Relaxed structures from a DFT study of interstitial O near the interface of SiO2 on Si(110)

They can include metastable forms and reference structures, such as a clean host or a free molecule. Learned potentials proposed many of the starting structures, and made any amorphous part.

A periodic cell (H6O74Si152), relaxed in r2SCAN:
232
Lattice="10.8886 0 0 0 11.5491 0 -0.1241 0.8352 31.0585" pbc="T T T"
Si 1.507 4.101 0.514
Si 1.489 0.323 0.596
Si 7.915 2.161 0.592
Si 7.945 6.079 0.633
Si 2.897 2.205 0.742
Si 2.849 6.052 0.664
Si 1.42 7.903 0.663
Si 2.708 9.872 0.687
Si 6.621 0.209 0.812
Si 6.655 4.131 0.826
Si 8.063 9.926 0.798
Si 6.68 8.036 0.855
Si 9.488 2.202 2.4
Si 0.015 4.116 2.415
Si 9.505 6.04 2.437
Si -0.001 0.302 2.475
Si 10.866 7.96 2.539
Si 9.529 9.912 2.611
Si 5.329 0.251 2.737
Si 4.052 6.043 2.681
Si 3.976 9.886 2.674
Si 4.032 2.207 2.768
Si 5.38 4.119 2.758
Si 5.364 7.995 2.763
Si 8.163 2.196 4.411
Si 8.167 6.042 4.439
Si 1.273 0.282 4.49
Si 1.268 4.128 4.455
Si 2.633 6.045 4.538
Si 1.278 7.965 4.516
Si 8.159 9.902 4.54
Si 6.796 0.272 4.551
Si 2.615 2.206 4.597
Si 6.814 4.121 4.572
Si 6.808 7.971 4.585
Si 2.615 9.898 4.559
Si 5.397 0.275 6.449
Si 10.83 0.274 6.436
Si 9.475 2.196 6.375
Si 10.825 4.126 6.403
Si 4.033 6.044 6.441
Si 9.471 6.05 6.41
Si 4.03 9.897 6.45
Si 4.031 2.203 6.472
Si 5.405 4.123 6.46
Si 5.4 7.97 6.474
Si 10.828 7.968 6.452
Si 9.481 9.897 6.474
Si 8.103 2.198 8.295
Si 1.309 4.125 8.335
Si 8.1 6.05 8.339
Si 1.317 0.271 8.361
Si 6.742 0.272 8.37
Si 2.672 2.201 8.386
Si 6.746 4.123 8.38
Si 2.675 6.048 8.365
Si 1.313 7.969 8.37
Si 6.74 7.973 8.406
Si 2.676 9.893 8.383
Si 8.102 9.897 8.382
Si 9.475 2.194 10.201
Si 4.024 2.198 10.309
Si 5.38 4.128 10.296
Si 10.829 4.128 10.257
Si 4.022 6.053 10.298
Si 9.465 6.05 10.26
Si 5.387 7.974 10.337
Si 10.831 7.969 10.295
Si 4.018 9.891 10.324
Si 9.475 9.894 10.294
Si 5.377 11.815 10.287
Si 10.836 11.817 10.287
Si 8.089 2.193 12.089
Si 2.641 2.196 12.213
Si 1.294 4.13 12.195
Si 6.75 4.132 12.2
Si 2.656 6.059 12.216
Si 8.117 6.056 12.195
Si 1.285 7.97 12.238
Si 8.13 9.894 12.226
Si 1.292 11.814 12.236
Si 6.747 11.8 12.19
Si 6.754 7.983 12.265
Si 2.647 9.883 12.252
Si 9.452 2.196 13.97
Si 4.027 2.18 14.106
Si 5.351 4.128 14.099
Si 10.821 4.116 14.118
Si 4.037 6.082 14.127
Si 9.482 6.06 14.115
Si 5.33 11.785 14.073
Si -0.04 7.977 14.199
Si 5.406 7.99 14.216
Si 3.977 9.87 14.207
Si 9.481 9.896 14.162
Si 10.826 11.83 14.173
Si 7.978 2.174 15.767
Si 1.421 4.1 15.959
Si 6.706 4.134 16.002
Si 8.095 6.036 16.006
Si 6.666 11.798 15.971
Si 2.74 2.161 16.056
Si 2.699 6.056 16.054
Si 8.092 9.934 16.062
Si 1.292 11.85 16.13
Si 1.286 7.965 16.177
Si 6.752 7.99 16.182
Si 2.652 9.9 16.2
O 9.09 2.019 16.947
Si 0.264 4.238 17.947
Si 9.524 5.938 17.855
Si 4.092 2.173 17.996
Si 5.441 4.089 17.994
Si 4.062 6.004 17.986
Si 9.43 9.999 17.993
Si 5.435 11.794 17.978
Si 5.35 7.933 18.133
Si 10.688 7.983 18.052
Si 4.033 9.935 18.176
Si 0.065 11.791 18.175
Si 9.891 2.332 18.315
H 3.197 2.178 19.192
O 8.599 5.527 19.166
O 6.429 4.036 19.318
O 1.205 4.417 19.294
O 6.454 11.735 19.277
O 8.773 2.801 19.411
O 3.203 6.099 19.393
O 8.522 10.084 19.374
O 1.076 11.478 19.416
O 6.118 7.664 19.591
O 3.287 10.148 19.648
Si 7.969 4.165 19.782
Si 7.41 10.865 20.246
Si 2.03 5.414 20.261
Si 0.326 7.931 20.351
Si 1.929 10.575 20.439
O 1.067 6.567 20.846
O 1.154 9.228 20.864
H 9.888 7.97 20.996
Si 6.12 8.191 21.116
O 6.615 9.734 21.087
O 8.063 11.904 21.296
O 8.095 4.286 21.36
O 2.628 4.573 21.487
O 4.647 8.19 21.804
O 2.097 11.447 21.778
O 7.034 7.239 22.082
O 3.165 2.133 22.388
O 5.038 4.01 22.436
Si 3.44 3.72 22.56
Si 7.732 0.83 22.806
Si 8.727 4.623 22.786
O 6.666 2.031 22.858
O 9.221 6.173 22.873
Si 2.164 0.999 22.961
O 9.982 3.686 23.143
Si 8.127 7.302 23.293
O 0.768 1.701 23.402
Si 4.469 8.335 23.408
O 9.102 1.229 23.539
Si 6.145 3.422 23.478
O 8.451 8.893 23.462
O 7.036 11.17 23.587
O 7.441 4.355 23.757
O 3.238 9.296 23.777
Si 10.252 2.285 23.924
O 4.135 6.864 24.022
O 5.848 8.921 24.039
O 2.977 4.074 24.079
Si 7.249 9.72 24.216
O 2.74 11.807 24.287
H 0.382 9.26 24.576
O 0.811 10.118 24.576
Si 2.408 10.288 24.758
O 5.365 3.267 24.901
O 7.818 6.89 24.853
Si 3.912 3.809 25.385
O 10.138 2.574 25.525
Si 3.617 6.705 25.553
O 2.012 6.967 25.634
O 7.603 9.93 25.778
O 10.292 7.192 25.913
O 9.096 4.915 26.117
O 4.011 5.246 26.137
Si 8.814 6.507 26.078
H 6.705 0.724 26.295
O 3.242 2.691 26.318
O 2.844 10.024 26.3
O 4.373 7.861 26.379
Si 9.467 3.456 26.709
Si 0.81 7.039 26.712
Si 6.769 10.9 26.792
O 5.293 10.306 26.947
Si 4.065 9.293 27.069
O 8.122 2.817 27.363
O 8.138 7.054 27.435
O 1.349 1.3 27.568
O 0.875 5.743 27.648
Si 2.626 2.269 27.736
O 1.024 8.294 27.693
O 10.469 3.575 27.98
O 7.456 10.858 28.256
O 9.841 12.018 28.339
O 2.159 3.614 28.517
O 9.678 9.415 28.483
O 3.716 1.464 28.625
Si 0.78 4.457 28.597
O 3.851 8.919 28.631
Si 7.432 3.355 28.731
O 7.345 4.954 28.678
Si 0.517 12.118 28.742
O 5.913 2.823 28.813
Si 7.4 6.552 28.774
Si 0.35 9.174 28.849
O 5.895 7.152 28.855
O 1.096 10.612 28.919
Si 8.92 10.791 28.884
Si 4.747 8.002 29.627
Si 4.797 2.045 29.675
O 8.281 2.914 30.055
O 0.532 4.876 30.141
O 8.28 6.971 30.083
O 0.646 1.333 30.167
O 0.453 8.503 30.312
O 3.744 7 30.415
O 5.524 0.88 30.525
O 8.86 10.865 30.493
O 5.501 8.998 30.646
H 3.526 10.704 30.604
O 4.009 3.029 30.692
H 5.577 5.038 30.75

A periodic cell (H6O74Si152), relaxed in r2SCAN:
232
Lattice="10.8886 0 0 0 11.5491 0 -0.1241 0.8352 31.0585" pbc="T T T"
Si 1.525 4.102 0.528
Si 1.504 0.322 0.606
Si 7.928 2.163 0.619
Si 7.963 6.087 0.631
Si 2.868 6.051 0.679
Si 1.439 7.904 0.667
Si 2.726 9.874 0.699
Si 6.628 0.213 0.825
Si 2.909 2.205 0.759
Si 6.675 4.138 0.839
Si 8.072 9.932 0.801
Si 6.692 8.04 0.854
Si 9.503 2.205 2.427
Si 0.03 4.12 2.427
Si 9.521 6.045 2.442
Si 0.014 0.304 2.486
Si -0.005 7.964 2.545
Si 9.543 9.914 2.616
Si 4.072 6.046 2.696
Si 3.994 9.89 2.688
Si 5.348 0.255 2.757
Si 4.054 2.213 2.782
Si 5.403 4.125 2.775
Si 5.384 8 2.77
Si 8.185 2.201 4.445
Si 1.294 0.288 4.5
Si 1.287 4.132 4.468
Si 8.189 6.048 4.45
Si 1.298 7.97 4.526
Si 6.817 0.276 4.571
Si 2.637 2.212 4.611
Si 6.835 4.126 4.592
Si 2.653 6.049 4.554
Si 6.828 7.976 4.594
Si 2.636 9.903 4.574
Si 8.181 9.905 4.551
Si 10.854 0.281 6.449
Si 9.498 2.202 6.415
Si 10.849 4.131 6.421
Si 9.496 6.056 6.421
Si 5.421 0.283 6.473
Si 4.054 2.21 6.488
Si 5.43 4.129 6.483
Si 4.055 6.048 6.457
Si 5.422 7.975 6.486
Si 10.855 7.974 6.467
Si 4.053 9.904 6.466
Si 9.505 9.904 6.486
Si 8.132 2.205 8.35
Si 1.34 0.281 8.373
Si 6.768 0.282 8.398
Si 2.699 2.208 8.405
Si 1.333 4.13 8.354
Si 6.773 4.13 8.406
Si 2.703 6.051 8.386
Si 8.131 6.056 8.352
Si 1.343 7.976 8.387
Si 6.768 7.977 8.414
Si 2.703 9.903 8.402
Si 8.125 9.905 8.393
Si -0.03 0.28 10.297
Si 5.412 0.279 10.323
Si 4.051 2.207 10.33
Si 9.493 2.206 10.278
Si -0.034 4.134 10.279
Si 5.419 4.128 10.331
Si 4.056 6.053 10.318
Si 9.496 6.061 10.274
Si -0.027 7.985 10.31
Si 5.418 7.978 10.344
Si 4.059 9.898 10.335
Si 9.5 9.904 10.302
Si 2.674 2.204 12.239
Si 8.136 2.197 12.213
Si 1.316 4.141 12.215
Si 6.785 4.137 12.249
Si 2.672 6.072 12.223
Si 8.139 6.066 12.201
Si 8.155 9.9 12.232
Si 1.34 11.811 12.22
Si 6.785 11.814 12.231
Si 1.32 7.992 12.253
Si 6.777 7.993 12.273
Si 2.701 9.901 12.264
Si 4.064 2.191 14.133
Si 9.564 2.155 14.081
Si -0.041 4.126 14.142
Si 5.349 4.161 14.12
Si 4.038 6.115 14.131
Si 9.477 6.066 14.128
Si -0.02 7.97 14.201
Si 5.403 8.023 14.205
Si 4.025 9.926 14.228
Si 9.501 9.88 14.164
Si 0.01 11.782 14.153
Si 5.426 11.834 14.152
Si 1.457 4.108 15.962
Si 8.031 6.188 15.98
Si 8.432 1.93 16.096
Si 2.76 2.164 16.069
Si 6.513 4.444 16.116
Si 2.7 6.079 16.056
Si 8.099 9.896 16.059
Si 1.327 11.837 16.119
Si 6.804 11.802 16.055
Si 1.283 7.973 16.188
Si 6.678 8.065 16.194
Si 2.677 9.897 16.205
O 7.577 3.263 16.472
Si 9.466 5.9 17.793
Si 0.169 4.161 17.858
Si 4.102 2.203 18.011
Si 9.759 2.211 18.032
Si 9.422 9.928 17.976
Si 5.483 11.838 18.003
Si 5.289 4.226 18.12
Si 3.909 6.09 18.078
Si 10.667 7.919 18.053
Si 0.02 11.737 18.109
Si 5.283 7.974 18.169
Si 4.027 10.005 18.183
O 8.617 2.695 19.131
O 8.56 5.457 19.102
H 3.189 2.116 19.192
O 1.001 4.353 19.287
O 8.511 10.088 19.348
O 6.435 11.745 19.346
O 6.358 4.078 19.377
O 2.89 6.201 19.367
O 0.937 11.467 19.438
O 6.098 7.679 19.592
O 3.236 10.262 19.62
Si 7.946 4.07 19.68
Si 1.814 5.376 20.249
Si 7.427 10.859 20.26
Si 0.247 7.91 20.357
Si 1.854 10.573 20.421
O 1.182 9.158 20.811
O 0.837 6.486 20.901
H 9.812 8.085 20.983
Si 6.101 8.197 21.12
O 6.645 9.72 21.104
O 8.282 4.084 21.242
O 8.106 11.881 21.311
O 2.527 4.539 21.42
O 4.619 8.232 21.788
O 1.99 11.408 21.787
O 6.969 7.207 22.084
O 3.072 2.107 22.34
O 4.952 3.968 22.337
Si 3.354 3.692 22.496
Si 8.727 4.582 22.694
Si 7.704 0.825 22.799
O 6.599 1.995 22.785
O 9.174 6.146 22.767
Si 2.093 0.974 22.952
O 9.973 3.712 23.22
Si 8.098 7.258 23.263
O 0.705 1.672 23.413
Si 6.081 3.405 23.369
Si 4.445 8.346 23.396
O 8.422 8.851 23.44
O 9.026 1.28 23.58
O 7.371 4.362 23.577
O 7.025 11.153 23.577
O 3.215 9.301 23.779
Si 10.216 2.29 23.96
O 2.931 4.057 24.027
O 4.11 6.87 23.993
O 5.827 8.915 24.038
Si 7.239 9.698 24.198
O 2.704 11.805 24.275
H 0.375 9.242 24.618
O 0.795 10.104 24.617
O 5.335 3.276 24.812
O 7.827 6.832 24.824
Si 2.394 10.289 24.768
Si 3.885 3.8 25.324
Si 3.598 6.7 25.525
O 10.145 2.545 25.567
O 1.995 6.965 25.617
O 7.611 9.906 25.758
O 10.284 7.168 25.907
O 9.081 4.885 26.124
O 3.987 5.232 26.083
Si 8.808 6.478 26.067
O 3.246 2.684 26.284
O 2.861 10.032 26.303
H 6.702 12.247 26.271
O 4.358 7.843 26.367
Si 9.472 3.439 26.737
Si 0.803 7.034 26.705
Si 6.784 10.878 26.778
O 5.316 10.268 26.955
Si 4.072 9.276 27.065
O 8.133 2.798 27.399
O 8.128 7.042 27.417
O 1.371 1.3 27.569
Si 2.648 2.275 27.715
O 0.88 5.747 27.651
O 1.021 8.296 27.678
O 10.478 3.578 28.002
O 7.482 10.861 28.236
O 9.865 12.02 28.345
O 2.18 3.622 28.493
O 9.692 9.417 28.496
O 3.744 1.479 28.607
Si 0.8 4.459 28.6
O 3.855 8.899 28.628
O 7.379 4.953 28.701
Si 0.543 12.117 28.744
O 5.93 2.839 28.844
Si 7.453 3.354 28.762
Si 7.413 6.552 28.774
Si 0.366 9.173 28.848
O 5.903 7.14 28.857
O 1.117 10.609 28.917
Si 8.937 10.797 28.884
Si 4.758 7.994 29.629
Si 4.805 2.053 29.683
O 8.302 2.912 30.085
O 0.565 4.875 30.146
O 8.292 6.987 30.079
O 0.675 1.331 30.17
O 0.483 8.5 30.311
O 3.761 6.995 30.429
O 5.527 0.888 30.54
O 8.861 10.879 30.491
O 5.515 8.996 30.643
H 3.543 10.709 30.615
O 4.006 3.031 30.695
H 5.589 5.033 30.768

A periodic cell (H6O74Si152, charge +1, net moment 1 μB), relaxed in r2SCAN:
232
Lattice="10.8886 0 0 0 11.5491 0 -0.1241 0.8352 31.0585" pbc="T T T"
Si 1.502 4.101 0.503
Si 1.484 0.324 0.583
Si 7.912 2.158 0.581
Si 7.941 6.078 0.622
Si 2.897 2.205 0.731
Si 2.848 6.05 0.653
Si 1.415 7.904 0.651
Si 2.705 9.871 0.675
Si 6.614 0.209 0.805
Si 6.65 4.132 0.817
Si 6.674 8.039 0.846
Si 8.061 9.926 0.788
Si 9.483 2.203 2.39
Si 0.013 4.114 2.405
Si 9.499 6.041 2.429
Si -0.002 0.298 2.466
Si 10.864 7.956 2.531
Si 9.525 9.912 2.603
Si 5.325 0.247 2.732
Si 4.048 6.045 2.673
Si 3.969 9.886 2.665
Si 4.027 2.208 2.761
Si 5.378 4.115 2.75
Si 5.363 7.993 2.758
Si 8.161 2.191 4.399
Si 1.262 4.128 4.444
Si 8.165 6.037 4.431
Si 1.268 0.282 4.48
Si 6.79 0.272 4.544
Si 2.632 6.039 4.531
Si 1.272 7.965 4.509
Si 8.158 9.897 4.532
Si 2.613 2.201 4.591
Si 6.808 4.122 4.567
Si 6.803 7.972 4.582
Si 2.614 9.892 4.554
Si 5.396 0.269 6.446
Si 10.829 0.267 6.43
Si 9.47 2.196 6.364
Si 10.824 4.119 6.395
Si 4.027 6.044 6.437
Si 9.466 6.05 6.404
Si 10.827 7.961 6.448
Si 4.024 9.897 6.447
Si 4.025 2.203 6.468
Si 5.403 4.117 6.456
Si 5.399 7.964 6.473
Si 9.475 9.897 6.469
Si 8.104 2.189 8.289
Si 1.302 4.125 8.33
Si 8.101 6.042 8.335
Si 1.309 0.272 8.358
Si 6.738 0.271 8.368
Si 2.67 2.194 8.384
Si 6.74 4.122 8.377
Si 2.673 6.041 8.363
Si 1.305 7.97 8.37
Si 6.735 7.972 8.406
Si 2.674 9.886 8.382
Si 8.102 9.889 8.381
Si 9.471 2.194 10.195
Si 4.018 2.197 10.308
Si 5.378 4.121 10.295
Si 10.829 4.12 10.256
Si 9.46 6.05 10.26
Si 4.016 6.052 10.298
Si 5.386 7.967 10.339
Si 10.83 7.962 10.298
Si 4.011 9.892 10.325
Si 9.469 9.893 10.297
Si 5.376 11.807 10.288
Si 10.835 11.809 10.289
Si 8.086 2.187 12.085
Si 2.642 2.189 12.217
Si 1.291 4.129 12.196
Si 6.743 4.131 12.203
Si 8.114 6.049 12.195
Si 2.657 6.051 12.219
Si 1.28 7.968 12.243
Si 8.127 9.887 12.23
Si 1.287 11.814 12.239
Si 6.74 11.801 12.194
Si 6.747 7.982 12.269
Si 2.647 9.876 12.258
Si 9.448 2.195 13.962
Si 4.023 2.18 14.112
Si 5.352 4.122 14.108
Si 10.82 4.11 14.119
Si 4.034 6.079 14.133
Si 9.476 6.058 14.116
Si 5.33 11.78 14.083
Si -0.042 7.971 14.204
Si 5.405 7.984 14.222
Si 3.972 9.869 14.215
Si 9.476 9.896 14.166
Si 10.823 11.825 14.178
Si 7.983 2.172 15.768
Si 1.412 4.099 15.964
Si 6.704 4.131 16.014
Si 8.094 6.03 16.006
Si 6.668 11.798 15.979
Si 2.735 2.158 16.064
Si 2.692 6.052 16.057
Si 8.092 9.928 16.067
Si 1.286 11.85 16.135
Si 1.278 7.965 16.184
Si 6.75 7.988 16.187
Si 2.648 9.898 16.207
O 9.128 2.026 16.914
Si 9.519 5.938 17.859
Si 4.086 2.17 18.004
Si 5.43 4.091 18.006
Si 0.262 4.236 17.959
Si 4.053 6.008 17.99
Si 9.426 9.997 18.001
Si 5.435 11.793 17.985
Si 5.348 7.932 18.139
Si 10.684 7.979 18.061
Si 4.03 9.935 18.181
Si 0.06 11.789 18.183
Si 9.884 2.331 18.313
H 3.187 2.167 19.196
O 8.583 5.525 19.158
O 6.408 4.051 19.335
O 1.209 4.419 19.295
O 6.455 11.736 19.277
O 8.731 2.795 19.37
O 3.192 6.111 19.392
O 8.516 10.081 19.374
O 1.079 11.474 19.413
O 6.114 7.665 19.591
O 3.286 10.148 19.649
Si 7.955 4.165 19.781
Si 2.028 5.418 20.268
Si 7.408 10.865 20.252
Si 0.322 7.933 20.365
Si 1.93 10.577 20.445
O 1.058 6.566 20.85
O 1.154 9.229 20.866
H 9.881 7.979 21.001
Si 6.114 8.191 21.12
O 6.608 9.735 21.085
O 8.065 11.906 21.295
O 8.121 4.27 21.354
O 2.634 4.576 21.485
O 4.639 8.19 21.802
O 2.099 11.453 21.777
O 7.029 7.238 22.079
O 3.169 2.136 22.384
O 5.042 4.013 22.434
Si 3.446 3.721 22.561
Si 7.736 0.834 22.807
Si 8.735 4.625 22.785
O 6.667 2.034 22.854
O 9.22 6.178 22.864
Si 2.169 1.004 22.963
O 9.993 3.695 23.151
Si 8.124 7.302 23.29
O 0.774 1.706 23.402
Si 4.462 8.337 23.407
O 9.107 1.237 23.532
Si 6.148 3.425 23.476
O 8.446 8.894 23.459
O 7.04 11.174 23.588
O 7.445 4.359 23.748
O 3.23 9.296 23.775
Si 10.258 2.289 23.924
O 4.135 6.866 24.021
O 5.843 8.927 24.033
O 2.98 4.076 24.079
Si 7.245 9.722 24.214
O 2.746 11.809 24.285
H 0.373 9.275 24.562
O 0.806 10.131 24.573
O 7.815 6.888 24.849
Si 2.404 10.292 24.755
O 5.37 3.272 24.9
Si 3.917 3.813 25.384
O 10.141 2.571 25.526
Si 3.618 6.707 25.552
O 2.012 6.967 25.633
O 7.594 9.928 25.779
O 10.29 7.193 25.908
O 9.095 4.915 26.113
O 4.013 5.249 26.138
Si 8.813 6.507 26.071
H 6.701 0.727 26.292
O 3.247 2.695 26.319
O 2.836 10.025 26.299
O 4.372 7.864 26.379
Si 9.467 3.456 26.703
Si 0.808 7.04 26.705
Si 6.762 10.903 26.788
O 5.284 10.312 26.952
Si 4.059 9.296 27.064
O 8.12 2.818 27.358
O 8.137 7.053 27.43
O 1.347 1.301 27.562
O 0.873 5.747 27.647
Si 2.624 2.271 27.73
O 1.02 8.295 27.689
O 10.464 3.575 27.979
O 7.449 10.862 28.254
O 9.836 12.02 28.332
O 2.155 3.612 28.519
O 9.671 9.416 28.483
O 3.708 1.464 28.627
Si 0.777 4.457 28.589
O 3.843 8.921 28.629
Si 7.432 3.356 28.724
O 7.343 4.955 28.687
Si 0.513 12.119 28.732
O 5.913 2.821 28.814
Si 7.399 6.554 28.766
Si 0.344 9.175 28.841
O 5.894 7.154 28.854
O 1.089 10.613 28.923
Si 8.915 10.794 28.875
Si 4.742 8.002 29.616
Si 4.794 2.044 29.668
O 8.28 2.913 30.05
O 0.526 4.875 30.136
O 8.277 6.976 30.079
O 0.639 1.334 30.161
O 0.449 8.5 30.307
O 3.743 6.998 30.411
O 5.516 0.877 30.524
O 8.856 10.874 30.487
O 5.491 8.997 30.647
H 3.529 10.708 30.598
O 4.013 3.03 30.693
H 5.566 5.035 30.746

A periodic cell (H6O74Si152), relaxed in r2SCAN:
232
Lattice="10.8886 0 0 0 11.5491 0 -0.1241 0.8352 31.0585" pbc="T T T"
Si 1.507 4.111 0.516
Si 1.481 0.326 0.591
Si 7.907 2.171 0.6
Si 7.943 6.085 0.611
Si 2.891 2.21 0.742
Si 2.851 6.062 0.655
Si 1.42 7.91 0.662
Si 2.706 9.88 0.683
Si 6.624 0.213 0.823
Si 6.648 4.141 0.822
Si 6.676 8.042 0.842
Si 8.061 9.928 0.795
Si 9.484 2.212 2.406
Si 0.014 4.125 2.416
Si 9.502 6.048 2.416
Si -0.005 0.31 2.471
Si 10.864 7.967 2.535
Si 9.528 9.918 2.606
Si 5.328 0.259 2.744
Si 4.05 6.049 2.675
Si 3.974 9.894 2.67
Si 4.028 2.213 2.767
Si 5.375 4.125 2.755
Si 5.361 8.002 2.752
Si 8.162 2.206 4.424
Si 8.164 6.051 4.415
Si 1.269 0.292 4.485
Si 1.265 4.135 4.456
Si 2.63 6.052 4.533
Si 1.277 7.974 4.512
Si 8.156 9.909 4.534
Si 6.795 0.281 4.558
Si 2.612 2.214 4.595
Si 6.811 4.13 4.567
Si 6.805 7.979 4.573
Si 2.613 9.909 4.554
Si 10.824 0.284 6.43
Si 9.471 2.206 6.395
Si 10.822 4.135 6.405
Si 4.03 6.052 6.435
Si 9.47 6.06 6.378
Si 10.828 7.979 6.448
Si 4.028 9.91 6.444
Si 5.398 0.287 6.457
Si 4.03 2.212 6.468
Si 5.404 4.131 6.455
Si 5.395 7.98 6.461
Si 9.477 9.907 6.468
Si 8.105 2.209 8.331
Si 1.306 4.133 8.338
Si 8.097 6.062 8.293
Si 1.308 0.284 8.353
Si 6.742 0.285 8.384
Si 2.667 2.208 8.379
Si 6.745 4.133 8.374
Si 2.673 6.057 8.362
Si 1.316 7.983 8.367
Si 6.736 7.983 8.389
Si 2.674 9.911 8.375
Si 8.097 9.906 8.376
Si 9.473 6.064 10.193
Si 5.382 0.286 10.307
Si 10.825 0.277 10.277
Si 4.013 2.206 10.303
Si 9.47 2.208 10.257
Si 5.375 4.13 10.287
Si 10.829 4.137 10.265
Si 4.023 6.061 10.292
Si 5.378 7.992 10.316
Si 10.839 7.986 10.293
Si 4.018 9.913 10.313
Si 9.469 9.903 10.286
Si 8.088 6.068 12.075
Si 2.622 2.197 12.202
Si 8.11 2.211 12.188
Si 1.287 4.144 12.212
Si 6.74 4.132 12.191
Si 2.655 6.065 12.208
Si 1.297 7.989 12.246
Si 6.746 8.002 12.235
Si 2.666 9.912 12.249
Si 8.125 9.912 12.219
Si 1.282 11.818 12.215
Si 6.755 11.828 12.219
Si 9.428 6.086 13.966
Si 3.999 2.165 14.093
Si 9.492 2.217 14.096
Si 5.316 4.092 14.073
Si 10.815 4.158 14.143
Si 4.031 6.077 14.116
Si 5.401 11.836 14.146
Si 5.382 7.997 14.177
Si 10.818 7.984 14.181
Si 4.013 9.916 14.2
Si 9.474 9.913 14.154
Si -0.05 11.839 14.163
Si 7.912 6.021 15.74
Si 8.213 2.251 16.048
Si 1.405 4.133 16.011
Si 6.666 4.066 15.964
Si 2.682 6.079 16.032
Si 8.065 9.917 16.04
Si 2.738 2.194 16.065
Si 1.298 11.864 16.115
Si 6.797 11.887 16.052
Si 1.262 7.977 16.16
Si 6.685 8.009 16.157
Si 2.642 9.907 16.152
O 9.065 5.629 16.827
Si 4.029 6.023 17.95
Si 4.118 2.201 18.004
Si 9.658 2.368 17.985
Si 5.442 4.146 17.982
Si 9.376 9.973 17.968
Si 5.455 11.82 17.975
Si 0.353 4.131 18.087
Si 5.289 7.965 18.13
Si 10.742 8.056 18.094
Si 3.991 9.996 18.12
Si -0.072 11.815 18.064
Si 9.797 5.923 18.227
H 3.226 2.164 19.2
O 8.602 2.81 19.178
O 6.413 4.237 19.321
O 3.139 6.033 19.337
O 6.39 11.721 19.332
O 1.32 4.129 19.439
O 8.71 5.562 19.399
O 8.487 10.099 19.356
O 0.819 11.521 19.423
O 3.159 10.325 19.518
O 6.093 7.693 19.565
Si 7.957 4.169 19.787
Si 2.034 5.334 20.275
Si 7.389 10.86 20.262
Si 0.386 7.966 20.355
Si 1.819 10.666 20.375
O 1.018 6.506 20.742
O 1.232 9.244 20.887
H 9.951 8.013 21.01
Si 6.107 8.178 21.103
O 6.626 9.712 21.112
O 8.05 11.904 21.302
O 8.136 4.04 21.368
O 2.687 4.687 21.583
O 2.028 11.542 21.703
O 4.63 8.173 21.785
O 7.006 7.195 22.052
O 3.144 2.177 22.373
O 5.064 3.995 22.481
Si 3.462 3.745 22.605
Si 7.735 0.807 22.824
Si 8.739 4.55 22.764
O 9.191 6.114 22.774
Si 2.158 1.026 22.935
O 6.632 1.972 22.925
O 10.024 3.688 23.193
Si 8.121 7.243 23.245
Si 4.464 8.308 23.394
O 8.456 8.831 23.426
O 9.107 1.237 23.534
O 0.779 1.698 23.453
Si 6.157 3.388 23.521
O 7.082 11.121 23.598
O 7.467 4.31 23.756
O 3.238 9.273 23.765
Si 10.26 2.275 23.956
O 4.132 6.841 24.019
O 5.853 8.884 24.012
O 3.001 4.063 24.131
Si 7.266 9.659 24.199
O 2.778 11.793 24.217
O 0.82 10.139 24.539
H 0.383 9.285 24.565
Si 2.419 10.292 24.723
O 7.839 6.832 24.81
O 5.393 3.271 24.955
Si 3.939 3.81 25.433
O 10.129 2.539 25.558
Si 3.619 6.7 25.555
O 2.012 6.947 25.635
O 7.612 9.847 25.768
O 10.291 7.174 25.908
O 9.103 4.894 26.126
Si 8.815 6.482 26.06
O 4.03 5.256 26.169
H 6.79 12.227 26.245
O 2.843 10.042 26.272
O 3.267 2.69 26.362
O 4.368 7.875 26.36
Si 9.461 3.437 26.729
Si 0.808 7.024 26.709
Si 6.797 10.859 26.759
O 5.296 10.322 26.898
Si 4.066 9.312 27.041
O 8.11 2.807 27.376
O 8.117 7.039 27.403
O 1.343 1.299 27.57
O 0.868 5.729 27.649
O 1.027 8.283 27.686
Si 2.621 2.263 27.763
O 10.458 3.564 28.003
O 7.457 10.817 28.235
O 9.833 12.002 28.33
O 2.148 3.606 28.542
O 9.681 9.398 28.481
Si 0.77 4.452 28.61
O 3.86 8.947 28.607
O 3.696 1.448 28.66
Si 7.415 3.354 28.737
O 7.319 4.953 28.671
Si 0.508 12.109 28.738
O 5.899 2.813 28.816
Si 7.385 6.551 28.752
O 5.884 7.162 28.835
Si 0.354 9.164 28.843
O 1.094 10.606 28.91
Si 8.916 10.772 28.875
Si 4.742 8.02 29.607
Si 4.79 2.039 29.691
O 8.268 2.924 30.061
O 0.521 4.885 30.149
O 8.268 6.972 30.058
O 0.63 1.323 30.164
O 0.46 8.499 30.309
O 3.733 7.025 30.397
O 5.524 0.878 30.54
O 8.848 10.86 30.483
O 5.502 9.009 30.631
H 3.521 10.71 30.599
O 4.012 3.033 30.704
H 5.568 5.045 30.747
